Relaxed surfaces of Ni2GaBO5 (Pbam)

Miller indices refer to the conventional cell with roughly a = 9.2 Å, b = 12.2 Å, c = 3.0 Å. A slab's termination, or an adsorbate's site, needn't be the most stable one. Unless it was free, the lattice is the bulk crystal's, which may come from another functional.

A (201) slab with OH added as an adsorbate (12 B, 12 Ga, 1 H, 24 Ni and 61 O atoms, net moment 1 μB), relaxed in r2SCAN with the first 61 atoms held:
110
Lattice="10.9632 0 0 0 12.1425 0 0 0 21.4554" pbc="T T F"
Ni 2.918 11.95 6.032
O 3.998 10.442 6.318
O 6.685 7.076 6.443
O 9.513 7.81 6.425
O 1.267 11.139 6.432
O 6.901 1.735 6.459
O 4.291 3.191 6.493
O 1.34 4.36 6.468
O 9.779 0.485 6.557
O 9.783 2.887 6.57
O 4.24 5.566 6.563
B 4.892 4.388 6.822
B 10.386 1.691 6.857
Ni 7.804 0.117 6.989
Ni 2.326 2.807 6.993
Ni 2.279 5.954 6.983
Ga 4.99 7.33 7.007
Ni 7.809 8.585 6.961
Ni 2.278 9.501 7.031
B 5.186 10.486 7.033
Ga 5.196 1.597 7.124
Ni 7.86 3.312 7.056
B 10.659 7.773 7.064
Ga 10.449 10.839 7.058
Ga 10.59 4.604 7.168
O 3.279 1.038 7.378
O 0.35 6.567 7.443
O 3.162 7.792 7.372
O 0.356 8.987 7.445
O 5.741 9.296 7.435
O 8.638 10.409 7.408
O 5.779 11.704 7.354
O 0.636 1.718 7.547
O 6.091 4.337 7.527
O 8.758 5.002 7.653
Ni 7.083 6.029 8.072
Ni 1.456 0.03 8.262
O 2.427 10.472 8.836
O 7.885 7.742 8.86
O 10.707 11.211 8.949
O 8.14 0.476 8.992
O 5.278 1.764 9.013
O 2.727 3.191 8.996
O 2.659 5.592 9.01
O 5.143 7.04 8.961
O 8.146 2.856 9.082
O 10.835 4.318 9.058
Ga 3.316 7.515 9.313
B 8.748 1.655 9.404
B 3.272 4.407 9.371
Ni 6.126 8.715 9.439
Ga 8.794 10.704 9.38
Ni 6.166 0.01 9.463
Ni 0.723 2.644 9.517
Ni 6.191 3.446 9.48
Ni 0.683 6.081 9.493
Ni 0.659 9.517 9.476
Ga 3.533 1.443 9.642
Ga 9.019 4.633 9.575
B 9.065 7.726 9.551
B 3.577 10.478 9.584
O 9.66 8.933 9.871
O 4.158 9.28 9.911
O 6.984 10.396 9.899
O 1.693 0.969 9.996
O 7.132 5.133 10.003
O 9.666 6.545 9.958
O 1.56 7.832 9.984
O 4.18 11.675 9.951
O 9.931 1.675 10.091
O 4.44 4.393 10.087
Ni 5.368 6.121 10.702
Ni 10.722 12.114 10.868
O 9.063 11.068 11.31
O 3.674 7.086 11.382
O 6.266 7.809 11.398
O 0.704 10.426 11.449
O 6.513 0.505 11.526
O 6.506 2.921 11.526
O 1.002 3.205 11.53
O 3.673 1.733 11.579
O 9.175 4.34 11.576
O 0.971 5.61 11.569
Ga 7.211 10.677 11.79
Ga 1.848 1.267 11.942
B 7.174 1.715 11.869
Ni 4.556 3.466 11.907
B 1.605 4.408 11.884
Ga 7.323 4.792 11.902
Ni 10.002 6.182 11.944
Ni 4.533 8.862 11.899
Ni 9.956 9.403 11.877
Ni 10.022 2.556 11.971
Ga 1.722 7.601 11.97
Ni 4.559 12.031 11.971
B 7.464 7.775 12.09
B 1.949 10.471 12.092
O 2.593 9.3 12.319
O 8.07 6.565 12.396
O 10.844 7.82 12.402
O 8.074 8.973 12.389
O 2.575 11.663 12.379
O 0.123 1.031 12.493
O 8.36 1.729 12.459
O 2.826 4.366 12.494
O 5.557 5.095 12.509
O 5.502 10.435 12.476
Ni 3.849 5.947 12.985
O 2.41 6.975 13.7
H 1.752 6.523 14.235

A (201) slab (12 B, 12 Ga, 24 Ni and 60 O atoms), relaxed in r2SCAN with the first 61 atoms held:
108
Lattice="10.9632 0 0 0 12.1425 0 0 0 21.4554" pbc="T T F"
Ni 2.918 11.95 6.032
O 3.998 10.442 6.318
O 6.685 7.076 6.443
O 9.513 7.81 6.425
O 1.267 11.139 6.432
O 6.901 1.735 6.459
O 4.291 3.191 6.493
O 1.34 4.36 6.468
O 9.779 0.485 6.557
O 9.783 2.887 6.57
O 4.24 5.566 6.563
B 4.892 4.388 6.822
B 10.386 1.691 6.857
Ni 7.804 0.117 6.989
Ni 2.326 2.807 6.993
Ni 2.279 5.954 6.983
Ga 4.99 7.33 7.007
Ni 7.809 8.585 6.961
Ni 2.278 9.501 7.031
B 5.186 10.486 7.033
Ga 5.196 1.597 7.124
Ni 7.86 3.312 7.056
B 10.659 7.773 7.064
Ga 10.449 10.839 7.058
Ga 10.59 4.604 7.168
O 3.279 1.038 7.378
O 0.35 6.567 7.443
O 3.162 7.792 7.372
O 0.356 8.987 7.445
O 5.741 9.296 7.435
O 8.638 10.409 7.408
O 5.779 11.704 7.354
O 0.636 1.718 7.547
O 6.091 4.337 7.527
O 8.758 5.002 7.653
Ni 7.083 6.029 8.072
Ni 1.456 0.03 8.262
O 2.427 10.472 8.836
O 7.885 7.742 8.86
O 10.707 11.211 8.949
O 8.14 0.476 8.992
O 5.278 1.764 9.013
O 2.727 3.191 8.996
O 2.659 5.592 9.01
O 5.143 7.04 8.961
O 8.146 2.856 9.082
O 10.835 4.318 9.058
Ga 3.316 7.515 9.313
B 8.748 1.655 9.404
B 3.272 4.407 9.371
Ni 6.126 8.715 9.439
Ga 8.794 10.704 9.38
Ni 6.166 0.01 9.463
Ni 0.723 2.644 9.517
Ni 6.191 3.446 9.48
Ni 0.683 6.081 9.493
Ni 0.659 9.517 9.476
Ga 3.533 1.443 9.642
Ga 9.019 4.633 9.575
B 9.065 7.726 9.551
B 3.577 10.478 9.584
O 1.571 7.835 9.942
O 9.666 8.928 9.873
O 6.977 10.389 9.897
O 4.19 11.663 9.946
O 1.706 0.969 9.994
O 7.105 5.14 10.006
O 9.672 6.547 9.963
O 4.122 9.262 9.959
O 9.927 1.671 10.095
O 4.422 4.401 10.119
Ni 5.392 6.101 10.693
Ni 10.729 12.101 10.883
O 9.054 11.074 11.303
O 6.212 7.789 11.408
O 0.759 10.408 11.429
O 6.499 0.496 11.513
O 6.493 2.916 11.51
O 1.109 3.224 11.52
O 9.174 4.338 11.547
O 3.687 1.721 11.582
O 1.07 5.632 11.601
O 3.569 7.11 11.578
Ga 1.654 7.669 11.832
Ga 7.222 10.675 11.788
Ga 1.859 1.258 11.948
B 7.153 1.702 11.892
Ni 4.571 3.43 11.924
B 1.663 4.415 11.922
Ga 7.363 4.767 11.897
Ni 9.952 9.383 11.9
Ni 10.003 2.514 11.995
Ni 10.008 6.188 11.966
Ni 4.523 8.879 11.962
Ni 4.57 12.025 11.973
B 7.426 7.762 12.099
B 1.957 10.459 12.133
O 8.033 6.556 12.399
O 8.029 8.957 12.386
O 2.61 11.638 12.392
O 0.164 1.005 12.513
O 8.298 1.74 12.532
O 5.582 5.067 12.523
O 10.912 7.806 12.496
O 2.559 9.263 12.462
O 5.508 10.431 12.487
O 2.852 4.37 12.638
Ni 3.931 5.879 12.925

A (201) slab (12 B, 12 Ga, 24 Ni and 60 O atoms), relaxed in HSE06+D4 with the first 61 atoms held:
108
Lattice="10.9632 0 0 0 12.1425 0 0 0 21.4554" pbc="T T F"
Ni 2.918 11.95 6.032
O 3.998 10.442 6.318
O 6.685 7.076 6.443
O 9.513 7.81 6.425
O 1.267 11.139 6.432
O 6.901 1.735 6.459
O 4.291 3.191 6.493
O 1.34 4.36 6.468
O 9.779 0.485 6.557
O 9.783 2.887 6.57
O 4.24 5.566 6.563
B 4.892 4.388 6.822
B 10.386 1.691 6.857
Ni 7.804 0.117 6.989
Ni 2.326 2.807 6.993
Ni 2.279 5.954 6.983
Ga 4.99 7.33 7.007
Ni 7.809 8.585 6.961
Ni 2.278 9.501 7.031
B 5.186 10.486 7.033
Ga 5.196 1.597 7.124
Ni 7.86 3.312 7.056
B 10.659 7.773 7.064
Ga 10.449 10.839 7.058
Ga 10.59 4.604 7.168
O 3.279 1.038 7.378
O 0.35 6.567 7.443
O 3.162 7.792 7.372
O 0.356 8.987 7.445
O 5.741 9.296 7.435
O 8.638 10.409 7.408
O 5.779 11.704 7.354
O 0.636 1.718 7.547
O 6.091 4.337 7.527
O 8.758 5.002 7.653
Ni 7.083 6.029 8.072
Ni 1.456 0.03 8.262
O 2.427 10.472 8.836
O 7.885 7.742 8.86
O 10.707 11.211 8.949
O 8.14 0.476 8.992
O 5.278 1.764 9.013
O 2.727 3.191 8.996
O 2.659 5.592 9.01
O 5.143 7.04 8.961
O 8.146 2.856 9.082
O 10.835 4.318 9.058
Ga 3.316 7.515 9.313
B 8.748 1.655 9.404
B 3.272 4.407 9.371
Ni 6.126 8.715 9.439
Ga 8.794 10.704 9.38
Ni 6.166 0.01 9.463
Ni 0.723 2.644 9.517
Ni 6.191 3.446 9.48
Ni 0.683 6.081 9.493
Ni 0.659 9.517 9.476
Ga 3.533 1.443 9.642
Ga 9.019 4.633 9.575
B 9.065 7.726 9.551
B 3.577 10.478 9.584
O 1.577 7.834 9.932
O 9.665 8.924 9.863
O 6.979 10.391 9.887
O 4.19 11.66 9.935
O 1.719 0.97 9.984
O 7.108 5.137 10.002
O 9.67 6.55 9.957
O 4.117 9.263 9.951
O 9.925 1.668 10.086
O 4.42 4.402 10.11
Ni 5.396 6.099 10.676
Ni 10.713 12.097 10.879
O 9.044 11.065 11.294
O 6.204 7.783 11.406
O 0.755 10.408 11.417
O 6.494 0.499 11.498
O 6.49 2.912 11.5
O 1.11 3.224 11.511
O 9.168 4.339 11.541
O 3.685 1.716 11.575
O 1.069 5.625 11.59
O 3.56 7.109 11.588
Ga 1.655 7.67 11.811
Ga 7.22 10.671 11.768
Ga 1.861 1.255 11.927
B 7.144 1.699 11.877
Ni 4.572 3.422 11.904
B 1.66 4.411 11.909
Ga 7.362 4.763 11.879
Ni 4.519 8.889 11.946
Ni 9.948 9.377 11.892
Ni 9.992 2.505 11.988
Ni 10.004 6.188 11.954
Ni 4.569 12.021 11.96
B 7.419 7.755 12.083
B 1.952 10.461 12.113
O 8.025 6.552 12.382
O 8.024 8.947 12.362
O 2.552 9.268 12.44
O 2.606 11.634 12.369
O 0.175 1.006 12.493
O 8.283 1.74 12.52
O 5.588 5.063 12.507
O 10.923 7.801 12.48
O 5.521 10.435 12.476
O 2.845 4.364 12.625
Ni 3.934 5.857 12.907

A (201) slab with OH added as an adsorbate (12 B, 12 Ga, 1 H, 24 Ni and 61 O atoms, net moment 1 μB), relaxed in HSE06+D4 with the first 61 atoms held:
110
Lattice="10.9632 0 0 0 12.1425 0 0 0 21.4554" pbc="T T F"
Ni 2.918 11.95 6.032
O 3.998 10.442 6.318
O 6.685 7.076 6.443
O 9.513 7.81 6.425
O 1.267 11.139 6.432
O 6.901 1.735 6.459
O 4.291 3.191 6.493
O 1.34 4.36 6.468
O 9.779 0.485 6.557
O 9.783 2.887 6.57
O 4.24 5.566 6.563
B 4.892 4.388 6.822
B 10.386 1.691 6.857
Ni 7.804 0.117 6.989
Ni 2.326 2.807 6.993
Ni 2.279 5.954 6.983
Ga 4.99 7.33 7.007
Ni 7.809 8.585 6.961
Ni 2.278 9.501 7.031
B 5.186 10.486 7.033
Ga 5.196 1.597 7.124
Ni 7.86 3.312 7.056
B 10.659 7.773 7.064
Ga 10.449 10.839 7.058
Ga 10.59 4.604 7.168
O 3.279 1.038 7.378
O 0.35 6.567 7.443
O 3.162 7.792 7.372
O 0.356 8.987 7.445
O 5.741 9.296 7.435
O 8.638 10.409 7.408
O 5.779 11.704 7.354
O 0.636 1.718 7.547
O 6.091 4.337 7.527
O 8.758 5.002 7.653
Ni 7.083 6.029 8.072
Ni 1.456 0.03 8.262
O 2.427 10.472 8.836
O 7.885 7.742 8.86
O 10.707 11.211 8.949
O 8.14 0.476 8.992
O 5.278 1.764 9.013
O 2.727 3.191 8.996
O 2.659 5.592 9.01
O 5.143 7.04 8.961
O 8.146 2.856 9.082
O 10.835 4.318 9.058
Ga 3.316 7.515 9.313
B 8.748 1.655 9.404
B 3.272 4.407 9.371
Ni 6.126 8.715 9.439
Ga 8.794 10.704 9.38
Ni 6.166 0.01 9.463
Ni 0.723 2.644 9.517
Ni 6.191 3.446 9.48
Ni 0.683 6.081 9.493
Ni 0.659 9.517 9.476
Ga 3.533 1.443 9.642
Ga 9.019 4.633 9.575
B 9.065 7.726 9.551
B 3.577 10.478 9.584
O 9.65 8.928 9.867
O 4.149 9.287 9.908
O 6.979 10.406 9.893
O 1.697 0.975 10.005
O 7.146 5.125 10.029
O 9.658 6.543 9.963
O 1.568 7.829 9.983
O 4.172 11.678 9.954
O 9.93 1.678 10.084
O 4.428 4.39 10.093
Ni 5.352 6.121 10.7
Ni 10.687 12.101 10.856
O 9.04 11.07 11.292
O 3.662 7.096 11.378
O 6.237 7.784 11.425
O 0.979 5.588 11.546
O 0.727 10.484 11.451
O 6.556 0.54 11.554
O 3.664 1.738 11.571
O 6.547 2.93 11.606
O 0.914 3.19 11.587
O 9.176 4.265 11.578
Ga 7.224 10.651 11.779
Ga 1.843 1.252 11.925
B 7.224 1.731 11.865
Ni 10.037 2.583 11.946
Ni 4.552 3.457 11.909
B 1.568 4.404 11.889
Ga 7.322 4.807 11.917
Ni 4.528 8.879 11.895
Ni 9.951 9.378 11.898
Ni 10.014 6.215 11.952
Ga 1.729 7.633 11.961
Ni 4.571 12.05 11.972
B 7.436 7.756 12.103
B 1.949 10.51 12.091
O 2.605 9.345 12.298
O 8.461 1.729 12.404
O 8.05 6.546 12.406
O 8.034 8.95 12.397
O 2.563 11.705 12.43
O 0.062 1.099 12.456
O 2.791 4.317 12.475
O 5.54 5.082 12.503
O 10.907 7.824 12.455
O 5.515 10.461 12.458
Ni 3.815 5.917 12.952
O 2.435 6.994 13.686
H 1.758 6.627 14.254
